Relaxed point defects in Y4Mg3Si2 (P2/m)

Each is one defect in a periodic cell, named by the atoms that it adds and removes. Nearby atoms may have rearranged, and its site needn't be the most stable one. Unless it was free, the lattice is the bulk crystal's, which may come from another functional.

One interstitial N atom (Mg12NSi8Y16), relaxed in r2SCAN with the lattice free:
37
Lattice="7.354 0 0.0258 0 8.4791 0 2.2767 0 14.4298" pbc="T T T"
Si 0.825 2.118 0.812
Si 0.825 6.361 0.812
Y 6.021 0 1.337
Y 6.18 4.239 1.44
Y 2.408 0 1.954
Mg 2.114 4.239 2.018
Mg 4.409 2.203 3.526
Mg 4.409 6.276 3.526
Mg 7.697 2.127 3.618
Mg 7.697 6.352 3.618
Y 2.387 4.239 5.18
Y 2.361 0 5.295
Y 5.995 0 5.809
Y 6.045 4.239 5.863
Si 3.962 2.133 6.362
Si 3.962 6.345 6.362
Mg 8.482 2.164 7.224
Mg 8.482 6.315 7.224
Si 5.648 2.133 8.06
Si 5.648 6.345 8.06
Y 3.615 0 8.613
Y 3.565 4.239 8.559
Y 7.249 0 9.128
Y 7.222 4.239 9.242
Mg 1.913 2.127 10.804
Mg 1.913 6.352 10.804
Mg 5.2 2.203 10.896
Mg 5.2 6.276 10.896
Mg 7.495 4.239 12.405
Y 7.201 0 12.468
Y 3.43 4.239 12.983
Y 3.588 0 13.085
Si 8.784 2.118 13.61
Si 8.784 6.361 13.61
N 5.943 0 14.426
Y 5.943 2.276 14.426
Y 5.943 6.202 14.426
